Relaxed surfaces of GeZn2Se4 (I-42m)

Miller indices refer to the conventional cell with roughly a = 5.6 Å, c = 10.8 Å. A slab's termination, or an adsorbate's site, needn't be the most stable one. Unless it was free, the lattice is the bulk crystal's, which may come from another functional.

A (102) slab (6 Ge, 24 Se and 12 Zn atoms), relaxed in r2SCAN+rVV10:
42
Lattice="5.6478 0 0 0 15.4385 0 0 0 23.7425" pbc="T T F"
Se 4.626 13.484 6.412
Se 3.892 9.832 6.607
Se 4.283 1.824 6.976
Se 4.07 5.685 6.966
Zn 5.38 11.343 7.438
Ge 5.463 15.279 7.406
Zn 5.373 3.899 7.71
Zn 3.026 9.435 8.74
Se 1.405 7.549 8.822
Ge 2.868 5.714 8.946
Zn 2.821 1.79 9.011
Se 1.499 11.473 9.032
Se 1.523 15.145 8.974
Se 1.47 3.76 9.269
Se 4.272 13.181 10.753
Se 4.28 5.472 10.85
Zn 0.07 7.463 10.869
Se 4.229 9.415 10.916
Ge 0.054 11.258 10.871
Se 4.299 1.713 10.957
Zn 0.041 15.143 11.018
Zn 2.864 13.123 12.724
Se 1.405 3.412 12.827
Se 1.475 11.114 12.785
Ge 2.878 1.569 12.871
Zn 2.894 5.364 12.874
Se 1.456 7.355 12.892
Se 1.448 15.085 12.99
Se 4.294 9.067 14.473
Se 4.323 1.354 14.71
Zn 5.645 11.037 14.731
Ge 0.045 7.113 14.797
Se 4.347 13.12 14.768
Se 4.228 5.278 14.921
Zn 0.202 3.392 15.003
Zn 2.549 8.928 16.033
Zn 2.556 1.484 16.304
Ge 2.639 12.986 16.336
Se 1.246 7.142 16.777
Se 1.459 11.003 16.766
Se 1.068 2.995 17.135
Se 1.802 14.782 17.331

A (102) slab (9 Ge, 36 Se and 18 Zn atoms), relaxed in r2SCAN+rVV10 with the first 21 atoms held:
63
Lattice="5.6478 0 0 0 15.4385 0 0 0 29.5174" pbc="T T F"
Se 1.386 3.403 12.745
Ge 2.824 1.521 12.834
Zn 2.824 5.38 12.834
Se 1.438 11.085 12.78
Zn 2.824 13.1 12.834
Se 1.438 7.395 12.888
Se 1.386 15.077 12.922
Se 4.261 1.299 14.705
Se 4.21 9.056 14.67
Zn 0 3.314 14.759
Se 4.21 5.292 14.847
Ge 0 7.174 14.759
Zn 0 11.034 14.759
Se 4.261 13.049 14.813
Se 1.438 6.952 16.63
Se 1.386 14.709 16.595
Zn 2.824 1.248 16.684
Se 1.438 3.263 16.738
Zn 2.824 8.967 16.684
Ge 2.824 12.827 16.684
Se 1.386 10.945 16.772
Se 4.573 13.47 6.404
Se 3.832 9.832 6.641
Se 4.036 5.712 6.949
Se 4.226 1.823 6.961
Ge 5.419 15.278 7.369
Zn 5.331 11.336 7.457
Zn 5.32 3.901 7.67
Se 1.356 7.561 8.824
Zn 2.976 9.454 8.786
Ge 2.824 5.73 8.921
Se 1.48 15.138 8.936
Zn 2.771 1.787 9
Se 1.438 11.483 9.05
Se 1.428 3.768 9.22
Se 4.233 5.475 10.832
Se 4.198 13.17 10.8
Se 4.264 1.71 10.945
Zn 0.024 7.473 10.87
Ge 0.002 11.266 10.9
Se 4.181 9.414 10.959
Zn 5.632 15.116 10.953
Ge 0.002 3.082 18.617
Se 4.181 4.934 18.558
Zn 0.024 6.875 18.647
Se 4.264 12.638 18.572
Zn 5.632 14.671 18.564
Se 4.198 1.178 18.717
Se 4.233 8.873 18.686
Se 1.428 10.58 20.298
Se 1.438 2.865 20.467
Zn 2.771 12.561 20.517
Ge 2.824 8.618 20.596
Se 1.48 14.649 20.581
Zn 2.976 4.894 20.732
Se 1.356 6.787 20.693
Zn 5.32 10.447 21.848
Zn 5.331 3.012 22.061
Ge 5.419 14.509 22.148
Se 4.036 8.636 22.569
Se 4.226 12.525 22.556
Se 3.832 4.516 22.876
Se 4.573 0.878 23.113
